Relaxed crystal structures

PrIO5 (C2/c), relaxed in r2SCAN:
{"group": "C2/c", "cell": {"a": 9.1, "b": 6.593, "c": 7.696, "beta": 115.11}, "sites": [["Pr", "4e", 0, 0.4589, 0.25], ["I", "4a", 0, 0, 0], ["O", "4e", 0, 0.0757, 0.25], ["O", "8f", 0.0095, 0.2792, 0.9718], ["O", "8f", 0.2186, 0.0134, 0.6119]]}

Pr15TmI16O80 (C2), relaxed in r2SCAN:
{"group": "C2", "cell": {"a": 18.148, "b": 13.14, "c": 14.126, "beta": 100.33}, "sites": [["Pr", "2a", 0, 0, 0], ["Pr", "2a", 0, 0.5, 0], ["Pr", "2b", 0, 0.2487, 0.5], ["Pr", "4c", 0.1242, 0.4588, 0.2501], ["Pr", "4c", 0.1238, 0.709, 0.7483], ["Pr", "4c", 0.1251, 0.9587, 0.2504], ["Pr", "4c", 0.1282, 0.2075, 0.7452], ["Pr", "4c", 0.2478, 0.249, 0.0012], ["Pr", "4c", 0.2498, 0.5007, 0.4994], ["Tm", "2b", 0, 0.7471, 0.5], ["I", "4c", 0.0594, 0.2292, 0.1273], ["I", "4c", 0.0622, 0.4813, 0.6235], ["I", "4c", 0.0618, 0.9746, 0.6236], ["I", "4c", 0.0634, 0.7294, 0.1247], ["I", "4c", 0.1823, 0.7298, 0.3791], ["I", "4c", 0.1872, 0.4788, 0.8743], ["I", "4c", 0.188, 0.2297, 0.3746], ["I", "4c", 0.1876, 0.9785, 0.8746], ["O", "2a", 0, 0.1918, 0], ["O", "2a", 0, 0.6919, 0], ["O", "2b", 0, 0.4408, 0.5], ["O", "2b", 0, 0.9344, 0.5], ["O", "4c", 0.0175, 0.7213, 0.8179], ["O", "4c", 0.018, 0.9655, 0.3175], ["O", "4c", 0.0192, 0.4795, 0.3202], ["O", "4c", 0.0246, 0.2216, 0.8218], ["O", "4c", 0.0478, 0.1148, 0.6102], ["O", "4c", 0.0483, 0.3692, 0.1126], ["O", "4c", 0.0507, 0.8692, 0.1112], ["O", "4c", 0.0517, 0.6219, 0.6036], ["O", "4c", 0.0717, 0.0894, 0.1413], ["O", "4c", 0.0715, 0.3406, 0.6403], ["O", "4c", 0.073, 0.8333, 0.6315], ["O", "4c", 0.0759, 0.5895, 0.1378], ["O", "4c", 0.0968, 0.7385, 0.4281], ["O", "4c", 0.1049, 0.4826, 0.9289], ["O", "4c", 0.1072, 0.9872, 0.9328], ["O", "4c", 0.1132, 0.2362, 0.4432], ["O", "4c", 0.1159, 0.2667, 0.2567], ["O", "4c", 0.125, 0.0138, 0.7494], ["O", "4c", 0.1246, 0.5189, 0.7481], ["O", "4c", 0.127, 0.7669, 0.2498], ["O", "4c", 0.1437, 0.2366, 0.0762], ["O", "4c", 0.144, 0.9852, 0.5694], ["O", "4c", 0.1446, 0.4829, 0.5691], ["O", "4c", 0.1447, 0.7376, 0.0681], ["O", "4c", 0.1706, 0.5902, 0.3639], ["O", "4c", 0.1749, 0.0897, 0.3624], ["O", "4c", 0.1748, 0.8388, 0.8615], ["O", "4c", 0.177, 0.3387, 0.8583], ["O", "4c", 0.1952, 0.8693, 0.3928], ["O", "4c", 0.1977, 0.6185, 0.89], ["O", "4c", 0.2001, 0.1188, 0.8869], ["O", "4c", 0.2005, 0.3697, 0.3875], ["O", "4c", 0.2309, 0.4707, 0.1815], ["O", "4c", 0.2313, 0.9746, 0.182], ["O", "4c", 0.2319, 0.2211, 0.6694], ["O", "4c", 0.2374, 0.723, 0.6938], ["O", "4c", 0.2383, 0.6926, 0.5082], ["O", "4c", 0.2489, 0.4409, 0.9998]]}

Pr15SbI16O80 (C2), relaxed in r2SCAN:
{"group": "C2", "cell": {"a": 18.153, "b": 13.186, "c": 14.126, "beta": 100.36}, "sites": [["Pr", "2a", 0, 0, 0], ["Pr", "2a", 0, 0.5, 0], ["Pr", "2b", 0, 0.2471, 0.5], ["Pr", "4c", 0.124, 0.7124, 0.7488], ["Pr", "4c", 0.1243, 0.9583, 0.2508], ["Pr", "4c", 0.125, 0.4581, 0.2496], ["Pr", "4c", 0.1285, 0.208, 0.7476], ["Pr", "4c", 0.2483, 0.2509, 0.0015], ["Pr", "4c", 0.2492, 0.9994, 0.5006], ["Sb", "2b", 0, 0.7284, 0.5], ["I", "4c", 0.0597, 0.2292, 0.1269], ["I", "4c", 0.0624, 0.4784, 0.6244], ["I", "4c", 0.0617, 0.9784, 0.6231], ["I", "4c", 0.0634, 0.7292, 0.1246], ["I", "4c", 0.1832, 0.7282, 0.3784], ["I", "4c", 0.1872, 0.9807, 0.8745], ["I", "4c", 0.1879, 0.229, 0.3745], ["I", "4c", 0.1877, 0.4804, 0.8745], ["O", "2a", 0, 0.1915, 0], ["O", "2a", 0, 0.6913, 0], ["O", "2b", 0, 0.4396, 0.5], ["O", "2b", 0, 0.9458, 0.5], ["O", "4c", 0.0174, 0.7213, 0.8177], ["O", "4c", 0.0175, 0.9672, 0.317], ["O", "4c", 0.0201, 0.481, 0.3219], ["O", "4c", 0.0244, 0.2223, 0.8223], ["O", "4c", 0.0472, 0.1189, 0.6142], ["O", "4c", 0.0486, 0.369, 0.1122], ["O", "4c", 0.0513, 0.6225, 0.6016], ["O", "4c", 0.0506, 0.8687, 0.1109], ["O", "4c", 0.0712, 0.3398, 0.6416], ["O", "4c", 0.072, 0.0898, 0.1413], ["O", "4c", 0.0758, 0.5895, 0.1381], ["O", "4c", 0.0798, 0.8415, 0.6375], ["O", "4c", 0.0958, 0.7315, 0.4268], ["O", "4c", 0.1051, 0.4851, 0.9285], ["O", "4c", 0.1072, 0.9891, 0.9333], ["O", "4c", 0.113, 0.2372, 0.4428], ["O", "4c", 0.1163, 0.2668, 0.2562], ["O", "4c", 0.1231, 0.5207, 0.7468], ["O", "4c", 0.126, 0.018, 0.7511], ["O", "4c", 0.1274, 0.7664, 0.2489], ["O", "4c", 0.1438, 0.2368, 0.0756], ["O", "4c", 0.144, 0.4826, 0.5686], ["O", "4c", 0.1444, 0.7372, 0.0673], ["O", "4c", 0.1437, 0.9947, 0.5689], ["O", "4c", 0.1741, 0.0895, 0.3624], ["O", "4c", 0.1744, 0.5883, 0.3619], ["O", "4c", 0.1746, 0.841, 0.8619], ["O", "4c", 0.1768, 0.3407, 0.8588], ["O", "4c", 0.1926, 0.8679, 0.3944], ["O", "4c", 0.1981, 0.6199, 0.8889], ["O", "4c", 0.2011, 0.1202, 0.8889], ["O", "4c", 0.2015, 0.3686, 0.3871], ["O", "4c", 0.2303, 0.4715, 0.1797], ["O", "4c", 0.231, 0.2247, 0.6697], ["O", "4c", 0.2321, 0.9756, 0.1843], ["O", "4c", 0.2373, 0.721, 0.6936], ["O", "4c", 0.2388, 0.6912, 0.508], ["O", "4c", 0.2495, 0.4425, 0.9987]]}

Pr15InI16O80 (C2), relaxed in r2SCAN:
{"group": "C2", "cell": {"a": 18.111, "b": 13.128, "c": 14.114, "beta": 100.3}, "sites": [["Pr", "2a", 0, 0, 0], ["Pr", "2a", 0, 0.5, 0], ["Pr", "2b", 0, 0.2477, 0.5], ["Pr", "4c", 0.1233, 0.7094, 0.7476], ["Pr", "4c", 0.1239, 0.4586, 0.2501], ["Pr", "4c", 0.125, 0.9585, 0.2507], ["Pr", "4c", 0.1299, 0.2068, 0.7438], ["Pr", "4c", 0.247, 0.2487, 0.0018], ["Pr", "4c", 0.2497, 0.5012, 0.4991], ["In", "2b", 0, 0.7413, 0.5], ["I", "4c", 0.0582, 0.2291, 0.1282], ["I", "4c", 0.0614, 0.9737, 0.6226], ["I", "4c", 0.0623, 0.4809, 0.6232], ["I", "4c", 0.0639, 0.7294, 0.1245], ["I", "4c", 0.1802, 0.7299, 0.3807], ["I", "4c", 0.1873, 0.4787, 0.8741], ["I", "4c", 0.1883, 0.2299, 0.3744], ["I", "4c", 0.1876, 0.9783, 0.8745], ["O", "2a", 0, 0.1919, 0], ["O", "2a", 0, 0.6918, 0], ["O", "2b", 0, 0.4403, 0.5], ["O", "2b", 0, 0.9395, 0.5], ["O", "4c", 0.0168, 0.7211, 0.8172], ["O", "4c", 0.0171, 0.9626, 0.3163], ["O", "4c", 0.0193, 0.4819, 0.3209], ["O", "4c", 0.0268, 0.2214, 0.8227], ["O", "4c", 0.0473, 0.1144, 0.6113], ["O", "4c", 0.0475, 0.3692, 0.1133], ["O", "4c", 0.0508, 0.8692, 0.1112], ["O", "4c", 0.0538, 0.6227, 0.6026], ["O", "4c", 0.0704, 0.3402, 0.641], ["O", "4c", 0.0706, 0.0892, 0.1422], ["O", "4c", 0.0723, 0.8308, 0.6264], ["O", "4c", 0.0765, 0.5894, 0.1374], ["O", "4c", 0.0914, 0.7386, 0.4231], ["O", "4c", 0.1044, 0.4816, 0.9278], ["O", "4c", 0.1077, 0.9879, 0.9336], ["O", "4c", 0.1129, 0.2663, 0.2592], ["O", "4c", 0.1158, 0.2357, 0.4472], ["O", "4c", 0.1254, 0.0125, 0.7495], ["O", "4c", 0.1247, 0.5193, 0.7472], ["O", "4c", 0.1289, 0.7666, 0.249], ["O", "4c", 0.1435, 0.2366, 0.0787], ["O", "4c", 0.1449, 0.4802, 0.5689], ["O", "4c", 0.1449, 0.7378, 0.0672], ["O", "4c", 0.1445, 0.9858, 0.5703], ["O", "4c", 0.1692, 0.5902, 0.3648], ["O", "4c", 0.1745, 0.8386, 0.8618], ["O", "4c", 0.175, 0.0897, 0.3629], ["O", "4c", 0.1776, 0.3384, 0.8574], ["O", "4c", 0.1929, 0.8695, 0.3947], ["O", "4c", 0.1972, 0.6184, 0.89], ["O", "4c", 0.2007, 0.1188, 0.8863], ["O", "4c", 0.2008, 0.37, 0.387], ["O", "4c", 0.2304, 0.4698, 0.1812], ["O", "4c", 0.2311, 0.9753, 0.1823], ["O", "4c", 0.232, 0.221, 0.6642], ["O", "4c", 0.2334, 0.6933, 0.5116], ["O", "4c", 0.2395, 0.7235, 0.6982], ["O", "4c", 0.2485, 0.4407, 0.9996]]}

Pr15ScI16O80 (C2), relaxed in r2SCAN:
{"group": "C2", "cell": {"a": 18.116, "b": 13.118, "c": 14.092, "beta": 100.23}, "sites": [["Pr", "2a", 0, 0, 0], ["Pr", "2a", 0, 0.5, 0], ["Pr", "2b", 0, 0.2476, 0.5], ["Pr", "4c", 0.1235, 0.7092, 0.7467], ["Pr", "4c", 0.1239, 0.4585, 0.2501], ["Pr", "4c", 0.125, 0.9586, 0.2507], ["Pr", "4c", 0.1302, 0.2067, 0.7429], ["Pr", "4c", 0.2471, 0.2485, 0.0016], ["Pr", "4c", 0.2498, 0.5012, 0.499], ["Sc", "2b", 0, 0.7421, 0.5], ["I", "4c", 0.058, 0.2291, 0.1283], ["I", "4c", 0.0614, 0.9724, 0.6227], ["I", "4c", 0.062, 0.4816, 0.6228], ["I", "4c", 0.0632, 0.7294, 0.125], ["I", "4c", 0.1791, 0.7299, 0.3818], ["I", "4c", 0.1872, 0.4786, 0.874], ["I", "4c", 0.188, 0.2299, 0.3744], ["I", "4c", 0.1875, 0.9782, 0.8744], ["O", "2a", 0, 0.192, 0], ["O", "2a", 0, 0.692, 0], ["O", "2b", 0, 0.4398, 0.5], ["O", "2b", 0, 0.9332, 0.5], ["O", "4c", 0.0173, 0.9626, 0.3163], ["O", "4c", 0.0182, 0.7207, 0.8183], ["O", "4c", 0.0192, 0.4811, 0.3205], ["O", "4c", 0.027, 0.2211, 0.8224], ["O", "4c", 0.047, 0.1132, 0.6102], ["O", "4c", 0.0472, 0.3692, 0.1136], ["O", "4c", 0.0504, 0.8692, 0.1116], ["O", "4c", 0.0513, 0.6228, 0.6003], ["O", "4c", 0.0706, 0.0892, 0.1422], ["O", "4c", 0.071, 0.3406, 0.6405], ["O", "4c", 0.0724, 0.8305, 0.628], ["O", "4c", 0.076, 0.5893, 0.1378], ["O", "4c", 0.0922, 0.7395, 0.4301], ["O", "4c", 0.1046, 0.4814, 0.9283], ["O", "4c", 0.1077, 0.9875, 0.9339], ["O", "4c", 0.1125, 0.2662, 0.2596], ["O", "4c", 0.116, 0.236, 0.4479], ["O", "4c", 0.1242, 0.5197, 0.7471], ["O", "4c", 0.1252, 0.0124, 0.7494], ["O", "4c", 0.1256, 0.7667, 0.2516], ["O", "4c", 0.1435, 0.2369, 0.079], ["O", "4c", 0.1443, 0.9848, 0.5699], ["O", "4c", 0.1449, 0.4821, 0.5689], ["O", "4c", 0.1454, 0.738, 0.0697], ["O", "4c", 0.167, 0.5904, 0.3661], ["O", "4c", 0.1747, 0.0896, 0.3631], ["O", "4c", 0.1746, 0.8383, 0.8617], ["O", "4c", 0.1775, 0.3383, 0.8571], ["O", "4c", 0.1924, 0.8693, 0.3952], ["O", "4c", 0.1972, 0.6183, 0.8901], ["O", "4c", 0.2004, 0.1187, 0.8862], ["O", "4c", 0.2008, 0.3701, 0.387], ["O", "4c", 0.2305, 0.4699, 0.1816], ["O", "4c", 0.2315, 0.9753, 0.1831], ["O", "4c", 0.234, 0.2201, 0.6656], ["O", "4c", 0.234, 0.6931, 0.5116], ["O", "4c", 0.2401, 0.7234, 0.6986], ["O", "4c", 0.2486, 0.4406, 0.9994]]}

Pr15BiI16O80 (C2), relaxed in r2SCAN:
{"group": "C2", "cell": {"a": 18.186, "b": 13.18, "c": 14.163, "beta": 100.42}, "sites": [["Pr", "2a", 0, 0, 0], ["Pr", "2a", 0, 0.5, 0], ["Pr", "2b", 0, 0.2493, 0.5], ["Pr", "4c", 0.1249, 0.4588, 0.2499], ["Pr", "4c", 0.1247, 0.7095, 0.7497], ["Pr", "4c", 0.1248, 0.9588, 0.2501], ["Pr", "4c", 0.126, 0.2085, 0.749], ["Pr", "4c", 0.2495, 0.25, 0.0003], ["Pr", "4c", 0.2498, 0.9999, 0.5002], ["Bi", "2b", 0, 0.7445, 0.5], ["I", "4c", 0.0617, 0.2294, 0.1255], ["I", "4c", 0.0625, 0.4795, 0.6246], ["I", "4c", 0.0621, 0.9786, 0.6243], ["I", "4c", 0.0626, 0.7294, 0.1249], ["I", "4c", 0.186, 0.7292, 0.376], ["I", "4c", 0.1874, 0.9795, 0.8748], ["I", "4c", 0.1876, 0.2294, 0.3748], ["I", "4c", 0.1875, 0.4795, 0.8749], ["O", "2a", 0, 0.1916, 0], ["O", "2a", 0, 0.6916, 0], ["O", "2b", 0, 0.4414, 0.5], ["O", "2b", 0, 0.9421, 0.5], ["O", "4c", 0.0191, 0.4747, 0.3198], ["O", "4c", 0.0188, 0.7226, 0.8192], ["O", "4c", 0.0186, 0.9713, 0.3186], ["O", "4c", 0.0203, 0.2228, 0.8198], ["O", "4c", 0.05, 0.1185, 0.6113], ["O", "4c", 0.0502, 0.3691, 0.1111], ["O", "4c", 0.0507, 0.6206, 0.6091], ["O", "4c", 0.0507, 0.869, 0.1109], ["O", "4c", 0.0736, 0.0898, 0.1397], ["O", "4c", 0.0738, 0.34, 0.6394], ["O", "4c", 0.0746, 0.5898, 0.1389], ["O", "4c", 0.075, 0.8391, 0.6381], ["O", "4c", 0.103, 0.734, 0.4305], ["O", "4c", 0.1057, 0.4856, 0.93], ["O", "4c", 0.1065, 0.9866, 0.9316], ["O", "4c", 0.1077, 0.2361, 0.4338], ["O", "4c", 0.1228, 0.2672, 0.2514], ["O", "4c", 0.1252, 0.0168, 0.7502], ["O", "4c", 0.1247, 0.5181, 0.749], ["O", "4c", 0.125, 0.7671, 0.25], ["O", "4c", 0.1438, 0.236, 0.0707], ["O", "4c", 0.1438, 0.4859, 0.5687], ["O", "4c", 0.1441, 0.7364, 0.0691], ["O", "4c", 0.1439, 0.9871, 0.5693], ["O", "4c", 0.1754, 0.0897, 0.3611], ["O", "4c", 0.1753, 0.5895, 0.3611], ["O", "4c", 0.1759, 0.3398, 0.8603], ["O", "4c", 0.1755, 0.8399, 0.8612], ["O", "4c", 0.197, 0.8688, 0.3908], ["O", "4c", 0.199, 0.6191, 0.8892], ["O", "4c", 0.1996, 0.1192, 0.8888], ["O", "4c", 0.1996, 0.369, 0.3887], ["O", "4c", 0.2309, 0.4723, 0.1807], ["O", "4c", 0.2314, 0.9733, 0.1817], ["O", "4c", 0.2316, 0.2238, 0.6782], ["O", "4c", 0.2326, 0.7227, 0.6841], ["O", "4c", 0.2473, 0.6915, 0.5019], ["O", "4c", 0.2497, 0.4417, 0.9997]]}

Pr15YI16O80 (C2), relaxed in r2SCAN:
{"group": "C2", "cell": {"a": 18.159, "b": 13.153, "c": 14.14, "beta": 100.37}, "sites": [["Pr", "2a", 0, 0, 0], ["Pr", "2a", 0, 0.5, 0], ["Pr", "2b", 0, 0.249, 0.5], ["Pr", "4c", 0.1245, 0.4588, 0.25], ["Pr", "4c", 0.124, 0.7089, 0.7489], ["Pr", "4c", 0.125, 0.9588, 0.2504], ["Pr", "4c", 0.1275, 0.2078, 0.7464], ["Pr", "4c", 0.2483, 0.2492, 0.001], ["Pr", "4c", 0.2498, 0.5005, 0.4996], ["Y", "2b", 0, 0.7477, 0.5], ["I", "4c", 0.06, 0.2293, 0.1268], ["I", "4c", 0.0622, 0.4808, 0.624], ["I", "4c", 0.0621, 0.9759, 0.6239], ["I", "4c", 0.0634, 0.7295, 0.1246], ["I", "4c", 0.1836, 0.7297, 0.378], ["I", "4c", 0.1873, 0.479, 0.8745], ["I", "4c", 0.1879, 0.2297, 0.3746], ["I", "4c", 0.1875, 0.9788, 0.8748], ["O", "2a", 0, 0.1918, 0], ["O", "2a", 0, 0.6918, 0], ["O", "2b", 0, 0.4411, 0.5], ["O", "2b", 0, 0.9362, 0.5], ["O", "4c", 0.0175, 0.7218, 0.818], ["O", "4c", 0.018, 0.9669, 0.3177], ["O", "4c", 0.0194, 0.4786, 0.3202], ["O", "4c", 0.0236, 0.2218, 0.8215], ["O", "4c", 0.0482, 0.116, 0.6106], ["O", "4c", 0.0488, 0.3692, 0.1123], ["O", "4c", 0.0509, 0.8692, 0.111], ["O", "4c", 0.052, 0.6211, 0.6054], ["O", "4c", 0.0723, 0.0895, 0.1409], ["O", "4c", 0.0716, 0.3404, 0.6404], ["O", "4c", 0.0739, 0.8351, 0.6333], ["O", "4c", 0.0756, 0.5896, 0.138], ["O", "4c", 0.0985, 0.7374, 0.4275], ["O", "4c", 0.1054, 0.4833, 0.9297], ["O", "4c", 0.1068, 0.9873, 0.9321], ["O", "4c", 0.112, 0.2365, 0.4411], ["O", "4c", 0.1174, 0.2669, 0.2555], ["O", "4c", 0.1244, 0.5184, 0.7488], ["O", "4c", 0.1252, 0.0147, 0.7494], ["O", "4c", 0.1273, 0.767, 0.2493], ["O", "4c", 0.1438, 0.2365, 0.0749], ["O", "4c", 0.1445, 0.7371, 0.0679], ["O", "4c", 0.1439, 0.9863, 0.569], ["O", "4c", 0.1445, 0.4828, 0.5695], ["O", "4c", 0.1723, 0.5902, 0.3628], ["O", "4c", 0.1749, 0.0898, 0.3622], ["O", "4c", 0.1749, 0.8391, 0.8614], ["O", "4c", 0.1768, 0.3389, 0.859], ["O", "4c", 0.1958, 0.8693, 0.3922], ["O", "4c", 0.1981, 0.6186, 0.8898], ["O", "4c", 0.2, 0.1189, 0.8874], ["O", "4c", 0.2006, 0.3695, 0.3876], ["O", "4c", 0.2311, 0.2221, 0.6712], ["O", "4c", 0.2308, 0.4709, 0.181], ["O", "4c", 0.2314, 0.9743, 0.1821], ["O", "4c", 0.2362, 0.7226, 0.6917], ["O", "4c", 0.2402, 0.6923, 0.5067], ["O", "4c", 0.2495, 0.4411, 0.9996]]}

Pr15LuI16O80 (C2), relaxed in r2SCAN:
{"group": "C2", "cell": {"a": 18.148, "b": 13.141, "c": 14.129, "beta": 100.34}, "sites": [["Pr", "2a", 0, 0, 0], ["Pr", "2a", 0, 0.5, 0], ["Pr", "2b", 0, 0.2487, 0.5], ["Pr", "4c", 0.1243, 0.4587, 0.2501], ["Pr", "4c", 0.1238, 0.7089, 0.7483], ["Pr", "4c", 0.1251, 0.9587, 0.2504], ["Pr", "4c", 0.1281, 0.2075, 0.7453], ["Pr", "4c", 0.2479, 0.249, 0.0012], ["Pr", "4c", 0.2497, 0.5006, 0.4994], ["Lu", "2b", 0, 0.7473, 0.5], ["I", "4c", 0.0594, 0.2292, 0.1272], ["I", "4c", 0.0621, 0.4813, 0.6235], ["I", "4c", 0.0619, 0.9747, 0.6236], ["I", "4c", 0.0634, 0.7294, 0.1247], ["I", "4c", 0.1825, 0.7298, 0.379], ["I", "4c", 0.1872, 0.4788, 0.8743], ["I", "4c", 0.188, 0.2297, 0.3746], ["I", "4c", 0.1876, 0.9785, 0.8747], ["O", "2a", 0, 0.1918, 0], ["O", "2a", 0, 0.6918, 0], ["O", "2b", 0, 0.4409, 0.5], ["O", "2b", 0, 0.9344, 0.5], ["O", "4c", 0.0175, 0.7215, 0.8179], ["O", "4c", 0.0178, 0.9654, 0.3174], ["O", "4c", 0.0194, 0.4796, 0.3204], ["O", "4c", 0.0246, 0.2215, 0.8218], ["O", "4c", 0.0478, 0.1149, 0.6103], ["O", "4c", 0.0483, 0.3692, 0.1127], ["O", "4c", 0.0508, 0.8692, 0.1111], ["O", "4c", 0.0518, 0.6219, 0.6038], ["O", "4c", 0.0713, 0.3406, 0.6404], ["O", "4c", 0.0718, 0.0894, 0.1412], ["O", "4c", 0.0733, 0.8333, 0.6315], ["O", "4c", 0.0758, 0.5895, 0.1379], ["O", "4c", 0.0968, 0.7381, 0.4276], ["O", "4c", 0.1051, 0.4827, 0.9292], ["O", "4c", 0.1071, 0.9873, 0.9326], ["O", "4c", 0.1131, 0.2363, 0.4431], ["O", "4c", 0.116, 0.2667, 0.2566], ["O", "4c", 0.1244, 0.5188, 0.7482], ["O", "4c", 0.1252, 0.0138, 0.7493], ["O", "4c", 0.1273, 0.7669, 0.2496], ["O", "4c", 0.1437, 0.2367, 0.0761], ["O", "4c", 0.144, 0.9855, 0.5692], ["O", "4c", 0.1446, 0.4827, 0.5693], ["O", "4c", 0.1447, 0.7374, 0.068], ["O", "4c", 0.171, 0.5902, 0.3636], ["O", "4c", 0.1748, 0.0897, 0.3624], ["O", "4c", 0.1748, 0.8388, 0.8615], ["O", "4c", 0.1769, 0.3387, 0.8584], ["O", "4c", 0.1951, 0.8693, 0.3928], ["O", "4c", 0.1978, 0.6185, 0.8899], ["O", "4c", 0.2001, 0.1188, 0.8869], ["O", "4c", 0.2006, 0.3697, 0.3874], ["O", "4c", 0.2307, 0.4706, 0.1812], ["O", "4c", 0.2314, 0.9745, 0.1823], ["O", "4c", 0.2316, 0.2214, 0.6694], ["O", "4c", 0.2373, 0.7228, 0.6937], ["O", "4c", 0.2384, 0.6926, 0.5082], ["O", "4c", 0.2491, 0.4409, 0.9996]]}

LaPr15I16O80 (C2), relaxed in r2SCAN:
{"group": "C2", "cell": {"a": 18.203, "b": 13.195, "c": 14.174, "beta": 100.45}, "sites": [["La", "2a", 0, 0, 0], ["Pr", "2a", 0, 0.5009, 0], ["Pr", "2b", 0, 0.2509, 0.5], ["Pr", "2b", 0, 0.7508, 0.5], ["Pr", "4c", 0.1249, 0.2098, 0.75], ["Pr", "4c", 0.1248, 0.4599, 0.2507], ["Pr", "4c", 0.1251, 0.7097, 0.75], ["Pr", "4c", 0.1252, 0.9599, 0.2502], ["Pr", "4c", 0.2498, 0.001, 0.5], ["Pr", "4c", 0.2499, 0.2508, 0], ["I", "4c", 0.0624, 0.9803, 0.6251], ["I", "4c", 0.0625, 0.2312, 0.1251], ["I", "4c", 0.0628, 0.4804, 0.6248], ["I", "4c", 0.0626, 0.7297, 0.1253], ["I", "4c", 0.1875, 0.2305, 0.375], ["I", "4c", 0.1874, 0.4803, 0.875], ["I", "4c", 0.1876, 0.7304, 0.3752], ["I", "4c", 0.188, 0.9802, 0.8746], ["O", "2a", 0, 0.1945, 0], ["O", "2a", 0, 0.6924, 0], ["O", "2b", 0, 0.4425, 0.5], ["O", "2b", 0, 0.9424, 0.5], ["O", "4c", 0.0184, 0.4738, 0.3189], ["O", "4c", 0.0189, 0.2246, 0.8192], ["O", "4c", 0.0188, 0.7227, 0.8189], ["O", "4c", 0.019, 0.9737, 0.3192], ["O", "4c", 0.0506, 0.1199, 0.6109], ["O", "4c", 0.051, 0.3708, 0.1113], ["O", "4c", 0.0509, 0.6199, 0.6107], ["O", "4c", 0.0507, 0.8692, 0.1119], ["O", "4c", 0.0742, 0.8408, 0.6393], ["O", "4c", 0.0747, 0.092, 0.1402], ["O", "4c", 0.0745, 0.3408, 0.6389], ["O", "4c", 0.0747, 0.5904, 0.1391], ["O", "4c", 0.1061, 0.2371, 0.4308], ["O", "4c", 0.1056, 0.487, 0.93], ["O", "4c", 0.1063, 0.7373, 0.4312], ["O", "4c", 0.1069, 0.9866, 0.9313], ["O", "4c", 0.1247, 0.0182, 0.7502], ["O", "4c", 0.125, 0.2689, 0.2502], ["O", "4c", 0.1251, 0.7679, 0.2503], ["O", "4c", 0.1258, 0.5182, 0.7495], ["O", "4c", 0.1439, 0.2378, 0.0691], ["O", "4c", 0.1439, 0.487, 0.5685], ["O", "4c", 0.1438, 0.737, 0.0691], ["O", "4c", 0.1438, 0.987, 0.5693], ["O", "4c", 0.1757, 0.091, 0.3608], ["O", "4c", 0.1758, 0.3407, 0.8608], ["O", "4c", 0.1757, 0.5909, 0.3612], ["O", "4c", 0.1761, 0.8407, 0.8606], ["O", "4c", 0.1994, 0.37, 0.3895], ["O", "4c", 0.1992, 0.6198, 0.8893], ["O", "4c", 0.1994, 0.87, 0.3891], ["O", "4c", 0.1996, 0.1198, 0.8889], ["O", "4c", 0.231, 0.2235, 0.6807], ["O", "4c", 0.2311, 0.4738, 0.182], ["O", "4c", 0.2312, 0.7238, 0.6809], ["O", "4c", 0.2307, 0.9736, 0.1798], ["O", "4c", 0.249, 0.4424, 0.0007], ["O", "4c", 0.2499, 0.1926, 0.4999]]}
